Relaxed structures from a DFT study of interstitial H at the single Shockley stacking fault (4,2) on (0001) in SiC (P63mc)

They can include metastable forms and reference structures, such as a clean host or a free molecule. Learned potentials proposed many of the starting structures, and made any amorphous part.

A guest at one site (C144HSi144, charge +1), relaxed in r2SCAN:
289
Lattice="9.2357 -5.3322 0 0 10.6644 0 -1.5393 -0.8887 30.214" pbc="T T T"
C 4.614 -2.664 1.892
C 7.692 -2.664 1.892
C -0.004 0.002 1.892
C 3.075 0.002 1.892
C 6.153 0.002 1.892
C 1.535 2.668 1.892
C 4.614 2.668 1.893
C 7.693 2.668 1.892
C -0.004 5.334 1.892
C 3.075 5.334 1.892
C 6.153 5.334 1.892
C 1.535 8 1.893
Si 6.152 -3.552 2.51
Si 1.535 -0.887 2.51
Si 4.614 -0.887 2.51
Si 7.692 -0.886 2.51
Si -0.004 1.78 2.509
Si 3.075 1.78 2.51
Si 6.153 1.78 2.511
Si 1.535 4.446 2.51
Si 4.614 4.446 2.51
Si 7.692 4.445 2.51
Si -0.004 7.111 2.51
Si 3.074 7.111 2.511
C 6.15 -3.551 4.404
C 1.534 -0.886 4.405
C 4.612 -0.886 4.404
C 7.689 -0.885 4.404
C -0.006 1.781 4.404
C 3.073 1.781 4.405
C 6.152 1.781 4.404
C 1.534 4.447 4.404
C 4.614 4.447 4.404
C 7.691 4.446 4.404
C -0.005 7.111 4.404
C 3.073 7.112 4.404
Si 7.688 -4.44 5.02
Si 3.073 -1.776 5.022
Si 6.151 -1.774 5.024
Si 1.533 0.892 5.019
Si 4.614 0.892 5.022
Si 7.69 0.892 5.025
Si -0.008 3.56 5.02
Si 3.075 3.56 5.02
Si 6.152 3.558 5.025
Si 1.534 6.224 5.025
Si 4.612 6.224 5.025
Si -0.006 8.887 5.02
C 7.684 -4.439 6.915
C 3.072 -1.776 6.918
C 6.15 -1.773 6.92
C 1.53 0.894 6.923
C 4.614 0.893 6.918
C 7.689 0.893 6.921
C -0.01 3.562 6.915
C 3.076 3.562 6.916
C 6.151 3.558 6.92
C 1.533 6.224 6.92
C 4.61 6.225 6.921
C -0.008 8.886 6.916
Si 4.612 -2.663 7.547
Si 7.687 -2.661 7.542
Si -0.022 -0.005 7.518
Si 3.081 -0.002 7.523
Si 6.152 0.003 7.547
Si 1.532 2.687 7.518
Si 4.613 2.671 7.545
Si 7.688 2.668 7.548
Si -0.008 5.34 7.545
Si 3.073 5.338 7.548
Si 6.147 5.335 7.545
Si 1.532 8 7.545
C 4.609 -2.66 9.447
C 7.688 -2.662 9.442
C -0.031 -0.007 9.43
C 3.065 0.007 9.436
C 6.147 0.004 9.447
C 1.529 2.696 9.43
C 4.614 2.672 9.445
C 7.692 2.671 9.448
C -0.008 5.339 9.444
C 3.072 5.333 9.448
C 6.147 5.336 9.444
C 1.532 7.999 9.445
Si 1.485 0.92 9.851
Si 7.673 -4.435 10.064
Si 3.067 -1.787 10.07
Si 6.148 -1.773 10.072
Si 4.621 0.903 10.07
Si 7.69 0.893 10.072
Si -0.019 3.57 10.064
Si 3.085 3.562 10.075
Si 6.155 3.56 10.073
Si 1.533 6.22 10.073
Si 4.611 6.224 10.072
Si -0.003 8.877 10.075
H 2.307 0.446 11.286
C 7.705 -4.449 11.951
C 3.074 -1.777 11.966
C 6.157 -1.778 11.96
C 1.59 0.859 12.028
C 4.615 0.892 11.966
C 7.698 0.884 11.96
C 0.009 3.549 11.951
C 3.082 3.558 11.967
C 6.159 3.555 11.961
C 1.54 6.219 11.961
C 4.623 6.221 11.96
C -0.002 8.882 11.967
Si 6.159 -3.554 12.593
Si 4.622 -0.891 12.601
Si 7.696 -0.891 12.593
Si -0.018 1.788 12.573
Si 6.166 1.778 12.596
Si 1.542 4.447 12.597
Si 4.628 4.449 12.598
Si 7.695 4.439 12.597
Si 0 7.098 12.598
Si 3.083 7.101 12.596
Si 1.528 -0.959 12.659
Si 3.133 1.822 12.659
C 6.166 -3.559 14.475
C 1.545 -0.905 14.511
C 4.624 -0.892 14.482
C 7.704 -0.895 14.475
C 0.023 1.764 14.454
C 3.095 1.78 14.511
C 6.165 1.774 14.48
C 1.544 4.44 14.479
C 4.625 4.441 14.481
C 7.702 4.44 14.479
C 0.006 7.104 14.481
C 3.085 7.104 14.48
Si 4.625 -2.672 15.113
Si 7.706 -2.672 15.103
Si 0.002 -0.008 15.118
Si 3.091 -0.007 15.126
Si 6.165 -0.004 15.113
Si 1.547 2.668 15.118
Si 4.637 2.669 15.129
Si 7.704 2.662 15.114
Si 0.005 5.327 15.114
Si 3.085 5.328 15.114
Si 6.164 5.33 15.114
Si 1.546 7.98 15.129
C 4.625 -2.671 16.993
C 7.707 -2.672 16.986
C 0.005 -0.002 16.995
C 3.086 -0.004 17.001
C 6.164 -0.004 16.993
C 1.544 2.662 16.995
C 4.628 2.664 17.003
C 7.703 2.663 16.995
C 0.006 5.328 16.995
C 3.084 5.328 16.995
C 6.164 5.329 16.995
C 1.546 7.99 17.003
Si 7.702 -4.447 17.632
Si 3.086 -1.783 17.635
Si 6.165 -1.782 17.628
Si 1.545 0.885 17.634
Si 4.626 0.885 17.635
Si 7.703 0.885 17.632
Si 0.005 3.551 17.632
Si 3.085 3.552 17.634
Si 6.166 3.553 17.636
Si 1.545 6.214 17.636
Si 4.624 6.217 17.632
Si 0.006 8.883 17.634
C 7.701 -4.446 19.519
C 3.084 -1.781 19.521
C 6.163 -1.781 19.517
C 1.544 0.886 19.52
C 4.623 0.885 19.521
C 7.701 0.886 19.52
C 0.004 3.552 19.519
C 3.083 3.551 19.521
C 6.163 3.553 19.522
C 1.544 6.216 19.522
C 4.622 6.217 19.52
C 0.005 8.885 19.521
Si 4.623 -2.669 20.148
Si 7.701 -2.669 20.148
Si 0.004 -0.002 20.149
Si 3.083 -0.003 20.149
Si 6.163 -0.004 20.148
Si 1.543 2.663 20.149
Si 4.623 2.663 20.149
Si 7.701 2.663 20.15
Si 0.004 5.329 20.149
Si 3.083 5.329 20.15
Si 6.162 5.33 20.149
Si 1.544 7.995 20.149
C 4.622 -2.668 22.031
C 7.699 -2.668 22.031
C 0.003 -0.002 22.032
C 3.082 -0.002 22.032
C 6.161 -0.003 22.031
C 1.542 2.664 22.032
C 4.621 2.664 22.032
C 7.7 2.664 22.032
C 0.003 5.33 22.032
C 3.082 5.33 22.032
C 6.16 5.33 22.032
C 1.542 7.996 22.032
Si 6.16 -3.557 22.665
Si 1.542 -0.891 22.665
Si 4.621 -0.891 22.665
Si 7.699 -0.891 22.665
Si 0.003 1.776 22.665
Si 3.081 1.776 22.665
Si 6.16 1.775 22.665
Si 1.542 4.442 22.665
Si 4.621 4.442 22.666
Si 7.699 4.442 22.665
Si 0.003 7.107 22.666
Si 3.082 7.108 22.665
C 6.159 -3.556 24.556
C 1.541 -0.89 24.556
C 4.619 -0.89 24.556
C 7.698 -0.89 24.556
C 0.001 1.776 24.556
C 3.08 1.776 24.556
C 6.158 1.776 24.556
C 1.541 4.442 24.556
C 4.619 4.442 24.556
C 7.698 4.442 24.556
C 0.001 7.108 24.556
C 3.08 7.109 24.556
Si 4.619 -2.667 25.181
Si 7.697 -2.667 25.181
Si 0.001 -0.001 25.181
Si 3.08 -0.001 25.181
Si 6.158 -0.001 25.181
Si 1.54 2.665 25.181
Si 4.619 2.665 25.181
Si 7.698 2.665 25.181
Si 0.001 5.331 25.181
Si 3.08 5.331 25.181
Si 6.158 5.331 25.181
Si 1.54 7.997 25.181
C 4.617 -2.666 27.068
C 7.696 -2.666 27.069
C 0 0 27.068
C 3.078 0 27.068
C 6.157 0 27.068
C 1.539 2.666 27.068
C 4.617 2.666 27.068
C 7.696 2.666 27.068
C 0 5.332 27.068
C 3.078 5.332 27.068
C 6.157 5.332 27.068
C 1.539 7.998 27.068
Si 7.696 -4.443 27.693
Si 3.078 -1.777 27.693
Si 6.156 -1.777 27.693
Si 1.539 0.889 27.693
Si 4.617 0.889 27.693
Si 7.696 0.889 27.693
Si -0.001 3.555 27.693
Si 3.078 3.555 27.693
Si 6.156 3.555 27.693
Si 1.539 6.221 27.693
Si 4.617 6.221 27.693
Si -0.001 8.887 27.693
C 7.694 -4.443 29.582
C 3.076 -1.776 29.582
C 6.155 -1.776 29.582
C 1.537 0.89 29.582
C 4.616 0.89 29.582
C 7.694 0.89 29.582
C -0.002 3.556 29.582
C 3.077 3.556 29.582
C 6.155 3.556 29.582
C 1.537 6.222 29.582
C 4.616 6.222 29.582
C -0.002 8.888 29.582
Si 7.694 -6.22 30.209
Si 3.076 -3.554 30.209
Si 6.155 -3.554 30.209
Si 1.537 -0.888 30.209
Si 4.615 -0.887 30.209
Si 7.694 -0.888 30.209
Si -0.002 1.779 30.209
Si 3.076 1.779 30.209
Si 6.155 1.778 30.209
Si 1.537 4.445 30.209
Si 4.616 4.445 30.209
Si -0.002 7.111 30.209

A guest at one site (C144HSi144, charge +1), relaxed in r2SCAN:
289
Lattice="9.2357 -5.3322 0 0 10.6644 0 -1.5393 -0.8887 30.214" pbc="T T T"
C 4.617 -2.655 1.893
C 7.699 -2.66 1.894
C -0.003 0.007 1.891
C 3.079 0.016 1.883
C 6.16 0.007 1.891
C 1.518 2.69 1.876
C 4.639 2.69 1.876
C 7.694 2.673 1.894
C -0.002 5.343 1.89
C 3.079 5.342 1.888
C 6.159 5.343 1.89
C 1.54 8.009 1.893
Si 3.079 1.841 2.299
Si 6.158 -3.547 2.517
Si 1.526 -0.884 2.515
Si 4.632 -0.884 2.515
Si 7.7 -0.884 2.518
Si -0.009 1.776 2.521
Si 6.167 1.776 2.521
Si 7.693 4.448 2.518
Si 1.535 4.468 2.51
Si 4.622 4.468 2.51
Si 0 7.118 2.517
Si 3.079 7.12 2.517
H 3.08 0.888 3.734
C 6.154 -3.559 4.406
C 1.537 -0.884 4.412
C 4.62 -0.884 4.412
C 7.698 -0.89 4.407
C -0.005 1.777 4.412
C 6.162 1.777 4.412
C 1.54 4.434 4.397
C 4.618 4.434 4.397
C 7.696 4.442 4.407
C 0.003 7.106 4.406
C 3.079 7.11 4.406
C 3.079 1.719 4.472
Si 7.687 -4.449 5.043
Si 3.079 -1.782 5.047
Si 6.162 -1.785 5.042
Si 7.706 0.883 5.043
Si -0.004 3.554 5.043
Si 3.079 3.576 5.019
Si 6.162 3.554 5.043
Si 1.542 6.22 5.038
Si 4.616 6.22 5.038
Si -0.005 8.879 5.042
Si 1.473 0.864 5.104
Si 4.685 0.864 5.105
C 7.695 -4.451 6.926
C 3.079 -1.784 6.927
C 6.158 -1.785 6.926
C 7.698 0.881 6.926
C 0 3.549 6.924
C 3.079 3.529 6.899
C 6.157 3.549 6.924
C 1.541 6.212 6.92
C 4.617 6.212 6.92
C -0.001 8.879 6.926
C 1.529 0.877 6.955
C 4.629 0.877 6.955
Si 4.619 -2.675 7.563
Si 7.697 -2.674 7.564
Si -0.012 -0.014 7.579
Si 3.079 -0.014 7.576
Si 6.17 -0.014 7.579
Si 1.534 2.661 7.568
Si 4.624 2.661 7.568
Si 7.697 2.658 7.565
Si 0.002 5.326 7.563
Si 3.079 5.322 7.553
Si 6.156 5.326 7.563
Si 1.539 7.99 7.563
C 3.079 5.321 9.442
C 4.618 -2.674 9.45
C 7.698 -2.673 9.452
C -0.003 -0.009 9.459
C 3.079 -0.008 9.457
C 6.161 -0.009 9.459
C 1.541 2.661 9.451
C 4.617 2.661 9.451
C 7.696 2.659 9.452
C 0.001 5.326 9.45
C 6.157 5.326 9.45
C 1.54 7.991 9.45
Si 7.695 -4.45 10.085
Si 3.079 -1.786 10.084
Si 6.158 -1.787 10.085
Si 1.538 0.882 10.084
Si 4.619 0.882 10.084
Si 7.699 0.882 10.085
Si 0 3.549 10.083
Si 3.079 3.548 10.083
Si 6.158 3.549 10.083
Si 1.54 6.213 10.079
Si 4.617 6.213 10.079
Si 0 8.878 10.085
C 7.696 -4.449 11.966
C 3.079 -1.783 11.965
C 6.157 -1.784 11.966
C 1.539 0.884 11.965
C 4.619 0.884 11.965
C 7.698 0.884 11.966
C 0 3.55 11.964
C 3.079 3.55 11.964
C 6.157 3.55 11.964
C 1.541 6.215 11.962
C 4.617 6.215 11.962
C 0.001 8.881 11.966
Si 6.156 -3.561 12.596
Si 1.54 -0.894 12.595
Si 4.618 -0.894 12.595
Si 7.697 -0.894 12.596
Si 0 1.773 12.596
Si 3.079 1.773 12.595
Si 6.158 1.773 12.596
Si 1.54 4.439 12.595
Si 4.618 4.439 12.595
Si 7.697 4.438 12.596
Si 0.001 7.104 12.596
Si 3.079 7.104 12.594
C 6.157 -3.559 14.479
C 1.54 -0.892 14.479
C 4.618 -0.892 14.479
C 7.697 -0.892 14.479
C 0 1.774 14.479
C 3.079 1.774 14.479
C 6.158 1.774 14.479
C 1.54 4.44 14.479
C 4.618 4.44 14.479
C 7.697 4.44 14.479
C 0.001 7.106 14.479
C 3.079 7.106 14.478
Si 4.618 -2.669 15.107
Si 7.696 -2.669 15.107
Si 0 -0.003 15.107
Si 3.079 -0.003 15.107
Si 6.157 -0.003 15.107
Si 1.539 2.663 15.107
Si 4.618 2.663 15.107
Si 7.697 2.663 15.107
Si 0 5.329 15.107
Si 3.079 5.329 15.107
Si 6.157 5.329 15.107
Si 1.54 7.995 15.107
C 4.618 -2.668 16.992
C 7.696 -2.668 16.992
C 0 -0.002 16.992
C 3.079 -0.001 16.992
C 6.157 -0.002 16.992
C 1.54 2.665 16.992
C 4.618 2.665 16.992
C 7.697 2.664 16.992
C 0 5.331 16.992
C 3.079 5.331 16.992
C 6.157 5.331 16.992
C 1.54 7.997 16.992
Si 7.697 -4.445 17.623
Si 3.079 -1.779 17.623
Si 6.157 -1.779 17.623
Si 1.54 0.888 17.623
Si 4.618 0.888 17.623
Si 7.697 0.887 17.623
Si 0 3.553 17.623
Si 3.079 3.554 17.623
Si 6.157 3.553 17.623
Si 1.54 6.22 17.623
Si 4.618 6.22 17.623
Si 0 8.886 17.623
C 7.697 -4.443 19.516
C 3.079 -1.777 19.516
C 6.157 -1.777 19.516
C 1.54 0.889 19.516
C 4.618 0.889 19.516
C 7.697 0.889 19.516
C 0 3.555 19.516
C 3.079 3.555 19.516
C 6.157 3.555 19.516
C 1.54 6.221 19.516
C 4.618 6.221 19.516
C 0 8.888 19.516
Si 4.618 -2.665 20.139
Si 7.697 -2.665 20.139
Si 0 0.001 20.139
Si 3.079 0.001 20.139
Si 6.157 0.001 20.139
Si 1.54 2.667 20.139
Si 4.618 2.667 20.139
Si 7.697 2.667 20.139
Si 0 5.333 20.138
Si 3.079 5.333 20.139
Si 6.157 5.333 20.139
Si 1.54 7.999 20.138
C 4.618 -2.663 22.028
C 7.697 -2.664 22.028
C 0 0.003 22.028
C 3.079 0.003 22.028
C 6.157 0.003 22.028
C 1.539 2.669 22.028
C 4.618 2.669 22.028
C 7.697 2.669 22.028
C 0 5.335 22.028
C 3.079 5.335 22.028
C 6.157 5.335 22.028
C 1.539 8.001 22.028
Si 6.157 -3.552 22.655
Si 1.54 -0.886 22.655
Si 4.618 -0.886 22.655
Si 7.697 -0.886 22.655
Si 0 1.78 22.655
Si 3.079 1.78 22.655
Si 6.157 1.78 22.655
Si 1.54 4.447 22.655
Si 4.618 4.446 22.655
Si 7.697 4.446 22.655
Si 0 7.113 22.655
Si 3.079 7.113 22.655
C 6.157 -3.55 24.552
C 1.539 -0.884 24.552
C 4.618 -0.884 24.552
C 7.697 -0.884 24.552
C 0 1.782 24.552
C 3.079 1.782 24.552
C 6.157 1.782 24.552
C 1.539 4.449 24.552
C 4.618 4.448 24.552
C 7.696 4.448 24.552
C 0 7.115 24.552
C 3.079 7.115 24.552
Si 4.618 -2.661 25.17
Si 7.696 -2.661 25.17
Si 0 0.005 25.17
Si 3.079 0.005 25.17
Si 6.158 0.005 25.17
Si 1.539 2.671 25.169
Si 4.618 2.671 25.17
Si 7.696 2.671 25.17
Si 0 5.338 25.17
Si 3.079 5.338 25.17
Si 6.157 5.337 25.17
Si 1.539 8.003 25.17
C 4.619 -2.66 27.064
C 7.696 -2.66 27.064
C 0 0.007 27.065
C 3.079 0.007 27.065
C 6.159 0.006 27.064
C 1.539 2.674 27.064
C 4.618 2.673 27.064
C 7.696 2.672 27.064
C 0 5.34 27.064
C 3.079 5.34 27.064
C 6.156 5.338 27.064
C 1.539 8.005 27.064
Si 7.694 -4.437 27.68
Si 3.08 -1.772 27.682
Si 6.157 -1.771 27.685
Si 1.539 0.896 27.679
Si 4.621 0.895 27.68
Si 7.697 0.896 27.685
Si -0.001 3.564 27.68
Si 3.08 3.564 27.679
Si 6.157 3.561 27.685
Si 1.539 6.228 27.684
Si 4.618 6.228 27.685
Si -0.001 8.893 27.682
C 7.692 -4.437 29.576
C 3.081 -1.771 29.578
C 6.157 -1.77 29.58
C 1.539 0.899 29.583
C 4.623 0.895 29.576
C 7.697 0.898 29.58
C -0.001 3.568 29.574
C 3.08 3.568 29.574
C 6.157 3.562 29.58
C 1.539 6.23 29.58
C 4.618 6.23 29.58
C -0.002 8.893 29.578
Si 7.695 -6.214 30.204
Si 3.079 -3.548 30.206
Si 6.155 -3.546 30.207
Si 1.539 -0.891 30.183
Si 4.62 -0.882 30.204
Si 7.694 -0.878 30.205
Si -0.015 1.794 30.178
Si 3.094 1.794 30.178
Si 6.16 1.786 30.207
Si 1.539 4.454 30.202
Si 4.621 4.454 30.205
Si 0 7.116 30.206

A guest at one site (C144HSi144, charge +1), relaxed in r2SCAN:
289
Lattice="9.2357 -5.3322 0 0 10.6644 0 -1.5393 -0.8887 30.214" pbc="T T T"
C 3.045 0.02 1.849
H 2.087 0.571 1.755
C 7.698 -2.666 1.894
C 4.602 -2.648 1.892
C 0.009 -0.011 1.9
C 6.134 0.005 1.892
C 1.553 2.665 1.9
C 4.645 2.688 1.889
C 7.698 2.667 1.894
C -0.011 5.325 1.892
C 3.079 5.331 1.894
C 6.158 5.346 1.892
C 1.534 7.965 1.889
Si 6.157 -3.546 2.525
Si 4.631 -0.896 2.546
Si 7.689 -0.893 2.525
Si -0.006 1.781 2.534
Si 6.167 1.783 2.528
Si 7.686 4.444 2.526
Si 1.534 4.453 2.526
Si 4.626 4.465 2.526
Si -0.015 7.092 2.526
Si 3.08 7.099 2.528
Si 1.469 -0.992 2.571
Si 3.133 1.891 2.57
C 6.153 -3.55 4.408
C 1.537 -0.896 4.42
C 4.603 -0.88 4.409
C 7.691 -0.887 4.408
C -0.002 1.779 4.411
C 3.084 1.783 4.42
C 6.157 1.78 4.41
C 1.536 4.446 4.41
C 4.617 4.448 4.41
C 7.693 4.446 4.41
C -0.004 7.108 4.41
C 3.077 7.109 4.41
Si 7.692 -4.441 5.044
Si 6.156 -1.776 5.044
Si 1.533 0.893 5.043
Si 7.694 0.888 5.046
Si -0.004 3.558 5.044
Si 6.155 3.558 5.046
Si 1.536 6.222 5.046
Si 4.617 6.224 5.046
Si 3.077 -1.786 5.053
Si 4.624 0.895 5.053
Si 3.077 3.571 5.053
Si -0.014 8.88 5.054
C 7.694 -4.441 6.924
C 3.077 -1.777 6.928
C 6.152 -1.774 6.923
C 1.539 0.889 6.921
C 4.617 0.891 6.928
C 7.694 0.89 6.926
C -0.003 3.557 6.924
C 3.077 3.558 6.928
C 6.155 3.556 6.926
C 1.537 6.222 6.926
C 4.616 6.223 6.926
C -0.003 8.888 6.928
Si 4.616 -2.665 7.565
Si 7.694 -2.664 7.562
Si -0.003 0.002 7.563
Si 3.077 0.001 7.564
Si 6.156 0.002 7.565
Si 1.536 2.668 7.563
Si 4.617 2.669 7.566
Si 7.693 2.666 7.566
Si -0.002 5.334 7.564
Si 3.077 5.336 7.566
Si 6.155 5.334 7.564
Si 1.537 7.998 7.566
C 7.694 -2.664 9.449
C -0.001 0.002 9.449
C 3.077 0.001 9.45
C 1.538 2.667 9.449
C 4.616 -2.665 9.451
C 6.156 0.001 9.451
C 4.616 2.667 9.451
C 7.695 2.667 9.451
C -0.001 5.333 9.451
C 3.077 5.334 9.451
C 6.156 5.333 9.451
C 1.538 8 9.451
Si 7.695 -4.442 10.08
Si 3.077 -1.776 10.081
Si 6.156 -1.776 10.081
Si 1.538 0.89 10.08
Si 4.616 0.89 10.081
Si 7.695 0.89 10.081
Si -0.002 3.556 10.08
Si 3.077 3.556 10.081
Si 6.156 3.556 10.081
Si 1.538 6.222 10.081
Si 4.617 6.222 10.081
Si -0.002 8.888 10.081
C 7.696 -4.442 11.963
C 3.078 -1.776 11.963
C 6.156 -1.777 11.963
C 1.538 0.89 11.963
C 4.617 0.89 11.963
C 7.696 0.89 11.963
C -0.001 3.556 11.963
C 3.077 3.556 11.963
C 6.156 3.556 11.963
C 1.538 6.222 11.963
C 4.617 6.222 11.963
C -0.001 8.888 11.963
Si 6.157 -3.554 12.593
Si 1.539 -0.888 12.593
Si 4.617 -0.888 12.593
Si 7.696 -0.888 12.593
Si -0.001 1.778 12.593
Si 3.078 1.778 12.593
Si 6.156 1.778 12.593
Si 1.538 4.444 12.593
Si 4.617 4.444 12.593
Si 7.696 4.445 12.593
Si -0.001 7.111 12.593
Si 3.078 7.11 12.593
C 6.157 -3.554 14.478
C 1.539 -0.888 14.478
C 4.618 -0.888 14.478
C 7.696 -0.888 14.478
C 0 1.778 14.478
C 3.078 1.778 14.478
C 6.157 1.778 14.478
C 1.539 4.444 14.478
C 4.618 4.444 14.478
C 7.696 4.444 14.478
C 0 7.11 14.478
C 3.078 7.11 14.478
Si 4.618 -2.666 15.106
Si 7.696 -2.666 15.105
Si 0 0.001 15.105
Si 3.078 0 15.106
Si 6.157 0 15.106
Si 1.539 2.667 15.105
Si 4.618 2.667 15.106
Si 7.696 2.667 15.105
Si 0 5.333 15.105
Si 3.078 5.333 15.106
Si 6.157 5.333 15.105
Si 1.539 7.999 15.106
C 4.618 -2.666 16.992
C 7.697 -2.666 16.992
C 0 0 16.992
C 3.079 0 16.992
C 6.158 0 16.992
C 1.54 2.666 16.992
C 4.618 2.666 16.992
C 7.697 2.666 16.992
C 0 5.332 16.992
C 3.079 5.332 16.992
C 6.158 5.332 16.992
C 1.54 7.998 16.992
Si 7.697 -4.443 17.622
Si 3.079 -1.777 17.622
Si 6.158 -1.777 17.622
Si 1.54 0.889 17.622
Si 4.618 0.889 17.622
Si 7.697 0.889 17.622
Si 0.001 3.555 17.622
Si 3.079 3.555 17.622
Si 6.158 3.555 17.622
Si 1.54 6.221 17.622
Si 4.618 6.221 17.622
Si 0.001 8.887 17.622
C 7.697 -4.444 19.516
C 3.08 -1.778 19.516
C 6.158 -1.778 19.516
C 1.54 0.888 19.516
C 4.619 0.888 19.516
C 7.698 0.888 19.516
C 0.001 3.555 19.516
C 3.08 3.554 19.516
C 6.158 3.555 19.516
C 1.54 6.221 19.516
C 4.619 6.221 19.516
C 0.001 8.887 19.516
Si 4.619 -2.667 20.138
Si 7.698 -2.666 20.138
Si 0.001 0 20.138
Si 3.08 0 20.138
Si 6.159 0 20.138
Si 1.54 2.666 20.138
Si 4.619 2.666 20.138
Si 7.698 2.666 20.138
Si 0.001 5.332 20.138
Si 3.08 5.332 20.138
Si 6.158 5.332 20.138
Si 1.541 7.998 20.138
C 4.62 -2.667 22.028
C 7.698 -2.667 22.028
C 0.002 -0.001 22.028
C 3.08 -0.001 22.028
C 6.159 -0.001 22.028
C 1.541 2.666 22.028
C 4.62 2.666 22.028
C 7.698 2.665 22.028
C 0.002 5.331 22.028
C 3.081 5.331 22.028
C 6.159 5.331 22.028
C 1.541 7.998 22.028
Si 6.16 -3.556 22.654
Si 1.541 -0.889 22.654
Si 4.62 -0.889 22.654
Si 7.698 -0.89 22.655
Si 0.002 1.777 22.655
Si 3.081 1.777 22.654
Si 6.159 1.777 22.654
Si 1.541 4.443 22.654
Si 4.62 4.443 22.655
Si 7.698 4.443 22.655
Si 0.002 7.109 22.654
Si 3.081 7.109 22.654
C 6.161 -3.557 24.552
C 1.542 -0.89 24.552
C 4.621 -0.89 24.552
C 7.699 -0.89 24.553
C 0.003 1.777 24.553
C 3.081 1.777 24.552
C 6.159 1.776 24.553
C 1.542 4.443 24.553
C 4.621 4.443 24.553
C 7.699 4.442 24.553
C 0.002 7.108 24.552
C 3.081 7.108 24.552
Si 4.622 -2.668 25.168
Si 7.699 -2.667 25.172
Si 0.002 -0.001 25.17
Si 3.082 -0.001 25.168
Si 6.16 -0.001 25.171
Si 1.542 2.666 25.169
Si 4.62 2.665 25.171
Si 7.698 2.664 25.169
Si 0.002 5.331 25.171
Si 3.081 5.331 25.171
Si 6.16 5.331 25.172
Si 1.542 7.996 25.168
C 4.624 -2.669 27.062
C 7.7 -2.668 27.068
C 0.003 -0.001 27.066
C 3.083 -0.001 27.063
C 6.16 -0.002 27.066
C 1.542 2.667 27.064
C 4.621 2.665 27.066
C 7.697 2.663 27.064
C 0.003 5.331 27.066
C 3.082 5.332 27.066
C 6.161 5.331 27.068
C 1.543 7.996 27.063
Si 7.7 -4.445 27.688
Si 3.087 -1.782 27.67
Si 6.16 -1.779 27.686
Si 1.544 0.891 27.676
Si 4.622 0.888 27.684
Si 7.698 0.886 27.685
Si 0.003 3.554 27.686
Si 3.082 3.555 27.685
Si 6.159 3.553 27.686
Si 1.542 6.218 27.684
Si 4.621 6.219 27.686
Si 0 8.883 27.676
C 7.702 -4.446 29.588
C 3.094 -1.786 29.567
C 6.159 -1.779 29.582
C 1.547 0.888 29.576
C 4.622 0.888 29.581
C 7.698 0.886 29.581
C 0.004 3.554 29.583
C 3.082 3.556 29.58
C 6.16 3.553 29.583
C 1.543 6.219 29.581
C 4.621 6.221 29.582
C 0.005 8.881 29.576
Si 1.563 -0.902 30.127
Si 6.16 -3.556 30.21
Si 4.623 -0.888 30.204
Si 0.005 1.781 30.204
Si 3.088 1.781 30.2
Si 6.16 1.776 30.209
Si -1.539 4.441 30.208
Si 1.543 4.442 30.209
Si 4.621 4.445 30.208
Si 0.001 7.1 30.2
Si 3.081 7.106 30.203
Si -1.539 9.77 30.204
